Relaxed structures from a DFT study of these cases:
- a layer of atomic O on the Ni-terminated δ-Ni2Si(100) surface; axes b < a < c, 9.6 O atoms/nm²
- subsurface interstitial O under the Ni-terminated δ-Ni2Si(100) surface; axes b < a < c
- inward diffusion of O at the Ni-terminated δ-Ni2Si(100) surface; axes b < a < c
- outward diffusion of O at the Ni-terminated δ-Ni2Si(100) surface; axes b < a < c
- the transition state for diffusion of O into the Ni-terminated δ-Ni2Si(100) surface; axes b < a < c

They can include metastable forms, forms that only their symmetry keeps from distorting, and reference structures, such as a clean host or a free molecule. Many lattices were held, and may come from another functional. Learned potentials proposed many of the starting structures, and made any amorphous part.

A slab (40 Ni, 5 O and 20 Si atoms), relaxed in rev-vdW-DF2 with the first 24 atoms held:
65
Lattice="7.9554 0 0 -3.4654 6.5672 0 0 0 25.6" pbc="T T F"
Ni 0.833 1.489 5.5
Ni -0.9 4.773 5.5
Ni 3.056 2.662 6.145
Ni 1.323 5.945 6.145
Si 6.811 0.446 6.372
Si 5.078 3.729 6.372
Si 2.833 0.446 6.732
Si 1.101 3.729 6.732
Ni -0.922 2.662 6.958
Ni -2.655 5.945 6.958
Ni 4.811 1.489 7.603
Ni 3.078 4.773 7.603
Ni 1.412 1.794 8.006
Ni -0.321 5.078 8.006
Ni 7.145 0.622 8.652
Ni 5.412 3.905 8.652
Si 3.39 2.838 8.878
Si 1.657 6.122 8.878
Si -0.588 2.838 9.238
Si -2.321 6.122 9.238
Ni 3.167 0.622 9.464
Ni 1.434 3.905 9.464
Ni 5.39 1.794 10.109
Ni 3.657 5.078 10.109
Ni 0.836 1.487 10.535
Ni -0.9 4.774 10.533
Ni 1.335 5.949 11.14
Ni 3.068 2.66 11.16
Si 6.815 0.452 11.369
Si 5.08 3.73 11.382
Si 1.099 3.724 11.714
Si 2.842 0.443 11.756
Ni -0.921 2.674 11.999
Ni -2.651 5.946 11.983
Ni 4.825 1.475 12.62
Ni 3.045 4.768 12.626
Ni 1.412 1.826 13.038
Ni -0.264 5.07 13.024
Ni 7.15 0.628 13.62
Ni 5.41 3.932 13.659
Si 3.38 2.852 13.876
Si 1.68 6.088 13.981
Si -0.567 2.852 14.275
Si -2.318 6.162 14.253
Ni 3.202 0.623 14.444
Ni 1.423 3.88 14.702
Ni 5.451 1.786 15.089
Ni 3.64 5.156 15.118
Ni 0.854 1.529 15.541
Ni -0.85 4.884 15.46
Ni 3.156 2.522 16.092
Si 5.09 3.793 16.269
Ni 1.48 5.896 16.273
Si 6.833 0.562 16.617
Si 2.832 0.338 16.737
Ni -0.927 2.747 16.83
Ni -2.581 5.976 16.828
Si 1.236 3.747 17.098
Ni 4.933 1.567 17.643
Ni 3.37 4.823 17.731
O 2.575 3.16 17.89
O 5.378 3.338 17.884
O 3.92 0.052 17.956
O 0.006 3.689 18.132
O 4.017 6.511 18.072

A slab (40 Ni, 5 O and 20 Si atoms), relaxed in rev-vdW-DF2 with the first 24 atoms held:
65
Lattice="7.9554 0 0 -3.4654 6.5672 0 0 0 25.6" pbc="T T F"
Ni 0.833 1.489 5.5
Ni -0.9 4.773 5.5
Ni 3.056 2.662 6.145
Ni 1.323 5.945 6.145
Si 6.811 0.446 6.372
Si 5.078 3.729 6.372
Si 2.833 0.446 6.732
Si 1.101 3.729 6.732
Ni -0.922 2.662 6.958
Ni -2.655 5.945 6.958
Ni 4.811 1.489 7.603
Ni 3.078 4.773 7.603
Ni 1.412 1.794 8.006
Ni -0.321 5.078 8.006
Ni 7.145 0.622 8.652
Ni 5.412 3.905 8.652
Si 3.39 2.838 8.878
Si 1.657 6.122 8.878
Si -0.588 2.838 9.238
Si -2.321 6.122 9.238
Ni 3.167 0.622 9.464
Ni 1.434 3.905 9.464
Ni 5.39 1.794 10.109
Ni 3.657 5.078 10.109
Ni 0.844 1.499 10.527
Ni -0.891 4.772 10.528
Ni 1.336 5.948 11.143
Ni 3.066 2.672 11.155
Si 6.824 0.455 11.357
Si 5.094 3.735 11.376
Si 2.838 0.449 11.735
Si 1.117 3.738 11.769
Ni -0.905 2.667 11.993
Ni -2.641 5.953 11.98
Ni 4.802 1.472 12.607
Ni 3.097 4.797 12.613
Ni 1.409 1.774 13.023
Ni -0.323 5.092 13.009
Ni 7.145 0.638 13.612
Ni 5.408 3.9 13.637
Si 3.393 2.835 13.865
Si 1.65 6.135 13.917
Si -0.596 2.817 14.303
Si -2.364 6.126 14.29
Ni 1.454 3.907 14.423
Ni 3.119 0.623 14.543
Ni 5.352 1.745 15.075
Ni 3.613 5.125 15.102
Ni -0.898 4.782 15.424
Ni 0.963 1.599 15.571
Ni 3.155 2.755 16.116
Ni 1.257 5.937 16.124
Si 6.802 0.433 16.587
Ni -0.902 2.634 16.67
Ni -2.682 5.946 16.694
Si 2.917 0.642 16.924
Si 4.996 3.768 16.902
O 0.163 4.523 17.048
Si 1.227 3.25 17.315
Ni 4.867 1.417 17.535
Ni 3.115 4.783 17.597
O 1.901 0.05 18.028
O 6.248 0.097 18.148
O 5.761 3.023 18.174
O 2.079 3.545 18.652

A slab (40 Ni, 5 O and 20 Si atoms), relaxed in rev-vdW-DF2 with the first 24 atoms held:
65
Lattice="7.9554 0 0 -3.4654 6.5672 0 0 0 25.6" pbc="T T F"
Ni 0.833 1.489 5.5
Ni -0.9 4.773 5.5
Ni 3.056 2.662 6.145
Ni 1.323 5.945 6.145
Si 6.811 0.446 6.372
Si 5.078 3.729 6.372
Si 2.833 0.446 6.732
Si 1.101 3.729 6.732
Ni -0.922 2.662 6.958
Ni -2.655 5.945 6.958
Ni 4.811 1.489 7.603
Ni 3.078 4.773 7.603
Ni 1.412 1.794 8.006
Ni -0.321 5.078 8.006
Ni 7.145 0.622 8.652
Ni 5.412 3.905 8.652
Si 3.39 2.838 8.878
Si 1.657 6.122 8.878
Si -0.588 2.838 9.238
Si -2.321 6.122 9.238
Ni 3.167 0.622 9.464
Ni 1.434 3.905 9.464
Ni 5.39 1.794 10.109
Ni 3.657 5.078 10.109
Ni 0.827 1.486 10.534
Ni -0.901 4.775 10.533
Ni 1.329 5.945 11.142
Ni 3.055 2.671 11.151
Si 6.815 0.442 11.395
Si 5.081 3.733 11.368
Si 2.833 0.447 11.741
Si 1.101 3.732 11.745
Ni -0.917 2.662 11.995
Ni -2.644 5.946 12.009
Ni 4.8 1.472 12.587
Ni 3.062 4.792 12.625
Ni 1.418 1.798 13.02
Ni -0.307 5.084 13.026
Ni 5.399 3.887 13.616
Ni 7.18 0.612 13.671
Si 3.368 2.816 13.873
Si 1.642 6.127 13.915
Si -0.58 2.839 14.27
Si -2.288 6.124 14.302
Ni 1.444 3.919 14.542
Ni 3.147 0.607 14.568
Ni 5.354 1.737 15.008
Ni 3.728 5.035 15.106
Ni 0.98 1.61 15.513
Ni -0.86 4.735 15.464
Ni 3.096 2.77 16.126
Ni 1.292 6.027 16.126
Si 6.852 0.411 16.373
Si 5.109 3.791 16.616
Ni -0.963 2.654 16.677
Ni -2.472 6.143 16.735
Si 1.035 3.376 17.258
Ni 4.845 1.65 17.415
Ni 3.203 4.958 17.607
Si 2.298 1.13 17.72
O 1.355 4.925 17.719
O 6.664 1.122 17.902
O 5.01 4.751 18.018
O 3.656 0.716 18.49
O 1.517 2.381 18.524

A slab (40 Ni, 5 O and 20 Si atoms), relaxed in rev-vdW-DF2 with the first 24 atoms held:
65
Lattice="7.9554 0 0 -3.4654 6.5672 0 0 0 25.6" pbc="T T F"
Ni 0.833 1.489 5.5
Ni -0.9 4.773 5.5
Ni 3.056 2.662 6.145
Ni 1.323 5.945 6.145
Si 6.811 0.446 6.372
Si 5.078 3.729 6.372
Si 2.833 0.446 6.732
Si 1.101 3.729 6.732
Ni -0.922 2.662 6.958
Ni -2.655 5.945 6.958
Ni 4.811 1.489 7.603
Ni 3.078 4.773 7.603
Ni 1.412 1.794 8.006
Ni -0.321 5.078 8.006
Ni 7.145 0.622 8.652
Ni 5.412 3.905 8.652
Si 3.39 2.838 8.878
Si 1.657 6.122 8.878
Si -0.588 2.838 9.238
Si -2.321 6.122 9.238
Ni 3.167 0.622 9.464
Ni 1.434 3.905 9.464
Ni 5.39 1.794 10.109
Ni 3.657 5.078 10.109
Ni 0.833 1.493 10.536
Ni -0.899 4.771 10.533
Ni 1.333 5.953 11.138
Ni 3.062 2.673 11.16
Si 6.819 0.445 11.373
Si 5.081 3.731 11.381
Si 2.83 0.447 11.715
Si 1.104 3.738 11.754
Ni -0.918 2.665 11.986
Ni -2.643 5.941 12.001
Ni 4.79 1.463 12.625
Ni 3.075 4.795 12.619
Ni 1.439 1.779 13.037
Ni -0.294 5.129 13.024
Ni 7.155 0.625 13.626
Ni 5.434 3.89 13.657
Si 3.397 2.824 13.873
Si 1.644 6.16 13.98
Si -0.553 2.82 14.255
Si -2.295 6.133 14.275
Ni 1.456 3.934 14.445
Ni 3.143 0.629 14.698
Ni 5.441 1.741 15.115
Ni 3.689 5.13 15.086
Ni 0.888 1.486 15.54
Ni -0.781 4.753 15.46
Ni 3.002 2.828 16.092
Si 5.141 3.705 16.278
Ni 1.37 6.103 16.27
Si 6.919 0.398 16.598
Si 1.014 3.79 16.738
Ni -0.852 2.703 16.818
Ni -2.587 5.899 16.829
Si 2.923 0.557 17.093
Ni 3.209 4.836 17.64
Ni 5.023 1.702 17.728
O 3.203 1.988 17.892
O 4.923 4.212 17.888
O 1.388 4.85 17.957
O 6.78 1.277 18.06
O -1.278 6.138 18.127

A slab (40 Ni, 5 O and 20 Si atoms), relaxed in rev-vdW-DF2 with the first 24 atoms held:
65
Lattice="7.9554 0 0 -3.4654 6.5672 0 0 0 25.6" pbc="T T F"
Ni 0.833 1.489 5.5
Ni -0.9 4.773 5.5
Ni 3.056 2.662 6.145
Ni 1.323 5.945 6.145
Si 6.811 0.446 6.372
Si 5.078 3.729 6.372
Si 2.833 0.446 6.732
Si 1.101 3.729 6.732
Ni -0.922 2.662 6.958
Ni -2.655 5.945 6.958
Ni 4.811 1.489 7.603
Ni 3.078 4.773 7.603
Ni 1.412 1.794 8.006
Ni -0.321 5.078 8.006
Ni 7.145 0.622 8.652
Ni 5.412 3.905 8.652
Si 3.39 2.838 8.878
Si 1.657 6.122 8.878
Si -0.588 2.838 9.238
Si -2.321 6.122 9.238
Ni 3.167 0.622 9.464
Ni 1.434 3.905 9.464
Ni 5.39 1.794 10.109
Ni 3.657 5.078 10.109
Ni 0.838 1.491 10.524
Ni -0.906 4.771 10.53
Ni 3.06 2.661 11.141
Ni 1.326 5.945 11.145
Si 6.82 0.448 11.354
Si 5.079 3.732 11.408
Si 2.837 0.444 11.75
Si 1.105 3.728 11.755
Ni -0.913 2.669 11.988
Ni -2.644 5.948 12
Ni 4.798 1.49 12.596
Ni 3.075 4.761 12.592
Ni 1.408 1.777 13.023
Ni -0.339 5.071 13.024
Ni 7.152 0.632 13.587
Ni 5.396 3.901 13.686
Si 3.408 2.842 13.924
Si 1.651 6.129 13.901
Si -0.64 2.825 14.29
Si -2.369 6.095 14.312
Ni 1.422 3.889 14.444
Ni 3.129 0.612 14.493
Ni 5.374 1.684 15.071
Ni 3.55 5.14 15.06
Ni -0.78 4.833 15.528
Ni 0.914 1.554 15.567
Ni 3.087 2.648 16.111
Ni 1.347 5.983 16.112
Ni -2.661 5.92 16.626
Si 6.832 0.471 16.67
Ni -0.973 2.687 16.651
Si 1.032 3.645 16.726
Si 2.759 0.417 16.846
Si 5.524 3.885 17.638
O 3.947 3.235 17.753
Ni 4.988 1.519 17.852
O 1.531 4.678 17.895
Ni 3.313 5.032 18.228
O 6.453 0.346 18.327
O 3.368 0.597 18.326
O -2.758 5.232 18.555

A slab (40 Ni, 5 O and 20 Si atoms), relaxed in rev-vdW-DF2 with the first 24 atoms held:
65
Lattice="7.9554 0 0 -3.4654 6.5672 0 0 0 25.6" pbc="T T F"
Ni 0.833 1.489 5.5
Ni -0.9 4.773 5.5
Ni 3.056 2.662 6.145
Ni 1.323 5.945 6.145
Si 6.811 0.446 6.372
Si 5.078 3.729 6.372
Si 2.833 0.446 6.732
Si 1.101 3.729 6.732
Ni -0.922 2.662 6.958
Ni -2.655 5.945 6.958
Ni 4.811 1.489 7.603
Ni 3.078 4.773 7.603
Ni 1.412 1.794 8.006
Ni -0.321 5.078 8.006
Ni 7.145 0.622 8.652
Ni 5.412 3.905 8.652
Si 3.39 2.838 8.878
Si 1.657 6.122 8.878
Si -0.588 2.838 9.238
Si -2.321 6.122 9.238
Ni 3.167 0.622 9.464
Ni 1.434 3.905 9.464
Ni 5.39 1.794 10.109
Ni 3.657 5.078 10.109
Ni 0.844 1.486 10.522
Ni -0.874 4.794 10.527
Ni 1.34 5.951 11.098
Ni 3.081 2.674 11.18
Si 5.099 3.746 11.318
Si 6.825 0.445 11.399
Si 1.124 3.759 11.749
Si 2.867 0.454 11.781
Ni -0.907 2.674 11.949
Ni -2.618 5.958 11.995
Ni 4.86 1.376 12.631
Ni 3.053 4.846 12.627
Ni 1.359 1.81 12.988
Ni -0.253 5.096 13.04
Ni 5.459 3.938 13.521
Ni 7.151 0.608 13.65
Si 3.42 2.854 13.828
Si -0.585 2.808 14.252
Si -2.339 6.142 14.339
Si 1.713 6.146 14.293
Ni 3.124 0.654 14.371
Ni 1.473 3.901 14.425
Ni 5.304 2.037 15.021
Ni 3.804 4.919 15.099
Ni 0.98 1.595 15.503
Ni -0.928 4.698 15.477
O 5.401 0.207 15.967
Ni 3.104 2.744 16.135
Si 0.951 3.871 16.631
Si 5.139 3.732 16.715
Ni -0.885 2.588 16.788
Ni -2.632 6.132 16.798
Ni 0.111 6.56 16.77
Si 6.68 0.254 17.121
Si 1.982 1.278 17.597
Ni 3.148 4.742 17.902
O 1.293 4.919 17.856
O 6.096 1.412 18.151
O 4.997 4.561 18.174
Ni 4.261 1.871 18.259
O 2.532 2.057 18.921

A slab (40 Ni, 5 O and 20 Si atoms), relaxed in rev-vdW-DF2 with the first 24 atoms held:
65
Lattice="7.9554 0 0 -3.4654 6.5672 0 0 0 25.6" pbc="T T F"
Ni 0.833 1.489 5.5
Ni -0.9 4.773 5.5
Ni 3.056 2.662 6.145
Ni 1.323 5.945 6.145
Si 6.811 0.446 6.372
Si 5.078 3.729 6.372
Si 2.833 0.446 6.732
Si 1.101 3.729 6.732
Ni -0.922 2.662 6.958
Ni -2.655 5.945 6.958
Ni 4.811 1.489 7.603
Ni 3.078 4.773 7.603
Ni 1.412 1.794 8.006
Ni -0.321 5.078 8.006
Ni 7.145 0.622 8.652
Ni 5.412 3.905 8.652
Si 3.39 2.838 8.878
Si 1.657 6.122 8.878
Si -0.588 2.838 9.238
Si -2.321 6.122 9.238
Ni 3.167 0.622 9.464
Ni 1.434 3.905 9.464
Ni 5.39 1.794 10.109
Ni 3.657 5.078 10.109
Ni 0.835 1.513 10.528
Ni -0.906 4.743 10.513
Ni 3.073 2.678 11.108
Ni 1.348 5.944 11.151
Si 6.812 0.465 11.368
Si 5.087 3.709 11.465
Si 2.857 0.487 11.724
Si 1.133 3.722 11.774
Ni -2.657 5.947 11.94
Ni -0.888 2.671 12.078
Ni 4.792 1.505 12.631
Ni 3.137 4.707 12.66
Ni -0.393 5.149 12.919
Ni 1.424 1.702 13.018
Ni 7.141 0.615 13.59
Ni 5.387 3.863 13.748
Si 1.606 6.105 13.974
Ni 1.352 3.848 14.139
Si -2.318 6.066 14.237
Si 3.416 2.888 14.425
Ni 3.159 0.666 14.493
Si -0.659 2.786 14.46
Ni 5.422 1.632 15.123
Ni 3.55 5.33 15.127
Ni -0.602 4.875 15.31
Ni 0.831 1.387 15.506
O 3.241 3.566 16.103
Ni 1.329 6.168 16.337
Ni 1.229 3.645 16.585
Si 6.99 0.506 16.713
Si 2.686 0.778 16.747
Ni -2.421 5.734 16.679
Ni -1.347 3.128 16.855
Si 4.409 3.712 17.363
Si -0.357 4.939 17.646
Ni 4.949 1.575 17.924
O 3.113 1.719 18.018
O 6.783 1.458 18.072
O 3.724 4.715 18.443
Ni 1.942 5.11 18.501
O 0.243 5.277 19.119

A slab (40 Ni, 5 O and 20 Si atoms), relaxed in rev-vdW-DF2 with the first 24 atoms held:
65
Lattice="7.9554 0 0 -3.4654 6.5672 0 0 0 25.6" pbc="T T F"
Ni 0.833 1.489 5.5
Ni -0.9 4.773 5.5
Ni 3.056 2.662 6.145
Ni 1.323 5.945 6.145
Si 6.811 0.446 6.372
Si 5.078 3.729 6.372
Si 2.833 0.446 6.732
Si 1.101 3.729 6.732
Ni -0.922 2.662 6.958
Ni -2.655 5.945 6.958
Ni 4.811 1.489 7.603
Ni 3.078 4.773 7.603
Ni 1.412 1.794 8.006
Ni -0.321 5.078 8.006
Ni 7.145 0.622 8.652
Ni 5.412 3.905 8.652
Si 3.39 2.838 8.878
Si 1.657 6.122 8.878
Si -0.588 2.838 9.238
Si -2.321 6.122 9.238
Ni 3.167 0.622 9.464
Ni 1.434 3.905 9.464
Ni 5.39 1.794 10.109
Ni 3.657 5.078 10.109
Ni -0.908 4.761 10.523
Ni 0.787 1.518 10.561
Ni 3.079 2.625 11.028
Ni 1.305 5.95 11.181
Si 5.051 3.718 11.401
Si 6.81 0.486 11.47
Si 0.959 3.732 11.683
Si 2.824 0.46 11.792
Ni -2.613 5.919 11.903
Ni -0.979 2.67 12.079
Ni 4.725 1.512 12.685
Ni 3.173 5.119 12.674
O 2.224 3.299 12.836
Ni 1.13 1.526 13.11
Ni -0.399 5.039 13.102
Ni 5.293 3.895 13.681
Ni 6.926 0.674 13.873
Si 1.498 6.111 14.009
Si 3.33 2.873 14.152
Si -2.508 6.098 14.242
Si -0.728 2.878 14.388
Ni 3.003 0.64 14.534
Ni 1.226 3.964 14.845
Ni 5.192 1.816 15.222
Ni 3.583 5.013 15.223
Ni 0.733 1.446 15.632
Ni -1.109 4.833 15.651
Ni 1.128 6.093 16.282
Ni 2.836 2.821 16.372
Si 6.693 0.426 16.567
Si 2.547 0.479 16.809
Si 4.936 3.743 16.766
Ni -1.076 2.693 16.873
Si 0.762 3.81 17.007
Ni -2.805 6.001 17.116
Ni 4.757 1.616 17.771
Ni 2.968 4.976 17.798
O 2.923 1.564 18.023
O 6.534 1.204 18.101
O 1.141 4.921 18.162
O 4.722 4.538 18.269

A slab (40 Ni, 5 O and 20 Si atoms), relaxed in rev-vdW-DF2 with the first 24 atoms held:
65
Lattice="7.9554 0 0 -3.4654 6.5672 0 0 0 25.6" pbc="T T F"
Ni 0.833 1.489 5.5
Ni -0.9 4.773 5.5
Ni 3.056 2.662 6.145
Ni 1.323 5.945 6.145
Si 6.811 0.446 6.372
Si 5.078 3.729 6.372
Si 2.833 0.446 6.732
Si 1.101 3.729 6.732
Ni -0.922 2.662 6.958
Ni -2.655 5.945 6.958
Ni 4.811 1.489 7.603
Ni 3.078 4.773 7.603
Ni 1.412 1.794 8.006
Ni -0.321 5.078 8.006
Ni 7.145 0.622 8.652
Ni 5.412 3.905 8.652
Si 3.39 2.838 8.878
Si 1.657 6.122 8.878
Si -0.588 2.838 9.238
Si -2.321 6.122 9.238
Ni 3.167 0.622 9.464
Ni 1.434 3.905 9.464
Ni 5.39 1.794 10.109
Ni 3.657 5.078 10.109
Ni -0.87 4.788 10.544
Ni 0.832 1.502 10.551
Ni 3.072 2.6 11.076
Ni 1.355 5.951 11.183
Si 6.813 0.478 11.364
Si 5.098 3.711 11.366
Si 2.838 0.436 11.746
Si 1.123 3.736 11.746
Ni -0.892 2.717 11.998
Ni -2.645 5.947 11.952
Ni 3.189 4.458 12.535
Ni 4.76 1.5 12.665
Ni 1.552 1.896 13.117
Ni -0.261 5.093 13.128
Ni 7.265 0.856 13.57
Ni 5.472 3.881 13.635
O 3.03 5.706 14.004
Si 1.454 6.244 14.1
Si 3.475 2.868 14.207
Si -2.265 6.151 14.198
Si -0.574 2.925 14.41
Ni 3.092 0.701 14.741
Ni 1.408 3.917 14.755
Ni 5.411 1.752 15.163
Ni 4.101 4.87 15.484
Ni 0.813 1.365 15.667
Ni -1.027 4.844 15.741
Ni 2.963 2.795 16.443
Ni 1.208 6.067 16.39
Si 6.805 0.362 16.638
Ni -0.948 2.635 16.87
Si 2.636 0.481 16.958
Si 0.893 3.76 16.969
Si 5.126 3.729 17.074
Ni -2.683 6.037 17.391
Ni 4.907 1.595 17.858
Ni 3.06 4.948 17.858
O 3.068 1.579 18.133
O 6.688 1.154 18.163
O 1.221 4.865 18.162
O 4.797 4.565 18.518

A slab (40 Ni, 5 O and 20 Si atoms), relaxed in rev-vdW-DF2 with the first 24 atoms held:
65
Lattice="7.9554 0 0 -3.4654 6.5672 0 0 0 25.6" pbc="T T F"
Ni 0.833 1.489 5.5
Ni -0.9 4.773 5.5
Ni 3.056 2.662 6.145
Ni 1.323 5.945 6.145
Si 6.811 0.446 6.372
Si 5.078 3.729 6.372
Si 2.833 0.446 6.732
Si 1.101 3.729 6.732
Ni -0.922 2.662 6.958
Ni -2.655 5.945 6.958
Ni 4.811 1.489 7.603
Ni 3.078 4.773 7.603
Ni 1.412 1.794 8.006
Ni -0.321 5.078 8.006
Ni 7.145 0.622 8.652
Ni 5.412 3.905 8.652
Si 3.39 2.838 8.878
Si 1.657 6.122 8.878
Si -0.588 2.838 9.238
Si -2.321 6.122 9.238
Ni 3.167 0.622 9.464
Ni 1.434 3.905 9.464
Ni 5.39 1.794 10.109
Ni 3.657 5.078 10.109
Ni 0.855 1.532 10.536
Ni -0.825 4.78 10.509
Ni 3.097 2.666 11.116
Ni 1.367 5.982 11.206
Si 5.117 3.705 11.335
Si 6.833 0.49 11.388
Si 1.101 3.761 11.702
Si 2.887 0.49 11.798
Ni -2.61 5.896 11.778
Ni -0.89 2.688 12.058
Ni 3.079 4.698 12.62
Ni 4.866 1.55 12.683
Ni 1.54 2.011 13.051
Ni -0.371 5.077 13.069
O 0.438 0.402 13.391
Ni 5.378 3.924 13.581
Si 1.642 6.071 13.77
Si 3.368 2.927 14.117
Ni 3.234 0.666 14.447
Si -0.62 3.038 14.382
Ni 6.812 0.822 14.456
Si -2.276 5.979 14.53
Ni 1.438 3.992 14.694
Ni 3.732 4.96 15.264
Ni 5.128 2.163 15.365
Ni 1.055 1.614 15.652
Ni -0.553 5.069 15.698
Ni 1.586 6.276 16.075
Ni 2.983 2.921 16.463
Si 7.047 0.625 16.743
Ni -0.802 2.937 16.705
Si 2.898 0.558 16.771
Ni -2.514 6.031 16.899
Si 5.101 3.788 16.977
Si 1.056 4.12 17.088
Ni 3.19 5.193 17.766
Ni 5.047 1.645 17.909
O 3.218 1.546 18.063
O 6.88 1.564 18.14
O 4.983 4.74 18.352
O 1.598 4.59 18.549

A slab (40 Ni, 5 O and 20 Si atoms), relaxed in rev-vdW-DF2 with the first 24 atoms held:
65
Lattice="7.9554 0 0 -3.4654 6.5672 0 0 0 25.6" pbc="T T F"
Ni 0.833 1.489 5.5
Ni -0.9 4.773 5.5
Ni 3.056 2.662 6.145
Ni 1.323 5.945 6.145
Si 6.811 0.446 6.372
Si 5.078 3.729 6.372
Si 2.833 0.446 6.732
Si 1.101 3.729 6.732
Ni -0.922 2.662 6.958
Ni -2.655 5.945 6.958
Ni 4.811 1.489 7.603
Ni 3.078 4.773 7.603
Ni 1.412 1.794 8.006
Ni -0.321 5.078 8.006
Ni 7.145 0.622 8.652
Ni 5.412 3.905 8.652
Si 3.39 2.838 8.878
Si 1.657 6.122 8.878
Si -0.588 2.838 9.238
Si -2.321 6.122 9.238
Ni 3.167 0.622 9.464
Ni 1.434 3.905 9.464
Ni 5.39 1.794 10.109
Ni 3.657 5.078 10.109
Ni 0.921 1.471 10.511
Ni -0.932 4.801 10.463
Ni 3.108 2.7 11.183
Ni 1.297 5.958 11.156
Si 6.807 0.426 11.329
Si 5.122 3.794 11.503
Si 2.841 0.465 11.731
Ni -0.849 2.634 11.79
Si 1.178 3.745 11.781
Ni -2.664 6.007 12.104
Ni 4.879 1.62 12.608
Ni 3.016 4.879 12.716
Ni -0.518 4.825 12.832
Ni 1.438 1.759 13.099
Ni 7.087 0.758 13.577
Ni 5.23 4.089 13.864
Si 3.366 2.758 13.956
Si -0.718 2.911 14.11
O 0.048 6.102 14.144
Si 1.723 6.32 14.146
Ni 1.422 3.897 14.433
Si -2.524 6.344 14.451
Ni 5.387 1.885 15.187
Ni 2.809 0.879 15.312
Ni 3.484 5.338 15.255
Ni -0.838 4.798 15.473
Ni 0.566 1.873 15.755
Ni 2.93 3.067 16.242
Si 5.037 3.947 16.413
Ni 1.411 6.37 16.456
Si 0.911 4.021 16.792
Ni -2.581 6.263 16.803
Si 6.84 0.738 17.006
Ni -1.036 3.063 17.225
Si 2.389 1.161 17.505
Ni 4.656 1.964 17.606
Ni 3.261 5.041 17.807
O 5.096 4.691 17.985
O 1.414 5.055 18
O 6.473 1.608 18.397
O 3.26 1.397 18.833

A slab (40 Ni, 5 O and 20 Si atoms), relaxed in rev-vdW-DF2 with the first 24 atoms held:
65
Lattice="7.9554 0 0 -3.4654 6.5672 0 0 0 25.6" pbc="T T F"
Ni 0.833 1.489 5.5
Ni -0.9 4.773 5.5
Ni 3.056 2.662 6.145
Ni 1.323 5.945 6.145
Si 6.811 0.446 6.372
Si 5.078 3.729 6.372
Si 2.833 0.446 6.732
Si 1.101 3.729 6.732
Ni -0.922 2.662 6.958
Ni -2.655 5.945 6.958
Ni 4.811 1.489 7.603
Ni 3.078 4.773 7.603
Ni 1.412 1.794 8.006
Ni -0.321 5.078 8.006
Ni 7.145 0.622 8.652
Ni 5.412 3.905 8.652
Si 3.39 2.838 8.878
Si 1.657 6.122 8.878
Si -0.588 2.838 9.238
Si -2.321 6.122 9.238
Ni 3.167 0.622 9.464
Ni 1.434 3.905 9.464
Ni 5.39 1.794 10.109
Ni 3.657 5.078 10.109
Ni 0.826 1.459 10.513
Ni -0.898 4.797 10.527
Ni 1.34 5.962 11.108
Ni 3.081 2.661 11.15
Si 5.08 3.749 11.37
Si 6.82 0.425 11.467
Si 1.126 3.771 11.724
Si 2.866 0.44 11.773
Ni -0.925 2.663 11.939
Ni -2.621 5.956 12.082
Ni 3.059 4.79 12.633
Ni 4.87 1.424 12.66
Ni 1.34 1.866 12.918
Ni -0.309 4.985 13.015
Ni 5.407 3.899 13.593
Ni 7.119 0.579 13.75
Si 3.337 2.82 13.977
Ni 3.083 0.561 14.138
Si -0.585 2.783 14.235
Si 1.681 6.172 14.428
Ni 1.427 3.95 14.491
Si -2.394 6.07 14.467
Ni 5.282 2.047 15.127
Ni 3.687 4.916 15.124
Ni 1.133 1.594 15.309
Ni -0.889 4.676 15.5
O 4.97 0.285 16.104
Ni 3.063 2.885 16.34
Ni 2.957 0.365 16.585
Ni -0.689 2.455 16.673
Si 5.265 3.801 16.702
Si 0.957 4.062 16.746
Ni -3.089 6.423 16.857
Si 6.135 0.433 17.365
Si 1.371 1.661 17.648
Ni 3.219 4.862 17.921
O 1.383 5.006 18.016
O 5.052 4.746 18.065
O 5.446 1.427 18.449
Ni 3.666 1.825 18.506
O 1.968 1.993 19.123

A slab (40 Ni, 5 O and 20 Si atoms), relaxed in rev-vdW-DF2 with the first 24 atoms held:
65
Lattice="7.9554 0 0 -3.4654 6.5672 0 0 0 25.6" pbc="T T F"
Ni 0.833 1.489 5.5
Ni -0.9 4.773 5.5
Ni 3.056 2.662 6.145
Ni 1.323 5.945 6.145
Si 6.811 0.446 6.372
Si 5.078 3.729 6.372
Si 2.833 0.446 6.732
Si 1.101 3.729 6.732
Ni -0.922 2.662 6.958
Ni -2.655 5.945 6.958
Ni 4.811 1.489 7.603
Ni 3.078 4.773 7.603
Ni 1.412 1.794 8.006
Ni -0.321 5.078 8.006
Ni 7.145 0.622 8.652
Ni 5.412 3.905 8.652
Si 3.39 2.838 8.878
Si 1.657 6.122 8.878
Si -0.588 2.838 9.238
Si -2.321 6.122 9.238
Ni 3.167 0.622 9.464
Ni 1.434 3.905 9.464
Ni 5.39 1.794 10.109
Ni 3.657 5.078 10.109
Ni 0.826 1.488 10.528
Ni -0.894 4.767 10.528
Ni 3.06 2.665 11.138
Ni 1.327 5.951 11.145
Si 6.81 0.449 11.403
Si 5.085 3.728 11.366
Si 2.838 0.45 11.748
Si 1.101 3.737 11.751
Ni -0.911 2.663 12.01
Ni -2.647 5.949 11.979
Ni 4.798 1.485 12.617
Ni 3.073 4.766 12.593
Ni 1.416 1.799 13.007
Ni -0.342 5.08 13.024
Ni 5.402 3.902 13.607
Ni 7.141 0.63 13.675
Si 1.687 6.144 13.938
Si 3.377 2.844 13.965
Si -0.642 2.81 14.327
Si -2.38 6.128 14.269
Ni 1.395 3.928 14.445
Ni 3.149 0.605 14.471
Ni 5.295 1.873 15.119
Ni 3.628 4.988 15.073
Ni 1.024 1.62 15.469
Ni -0.931 4.778 15.531
Ni 1.146 5.885 16.12
Ni 3.124 2.821 16.227
Ni -2.754 6.09 16.599
Ni -0.864 2.574 16.714
Si 1.016 3.668 16.742
Si 2.686 0.463 16.779
Si 5.204 3.877 16.769
O 5.632 0.69 16.887
Si 7.081 0.387 17.774
O 3.209 1.579 17.893
O 1.415 4.788 17.904
Ni 3.284 4.691 18.01
Ni 5.038 1.996 18.156
O 4.905 3.902 18.48
O 6.898 1.781 18.654
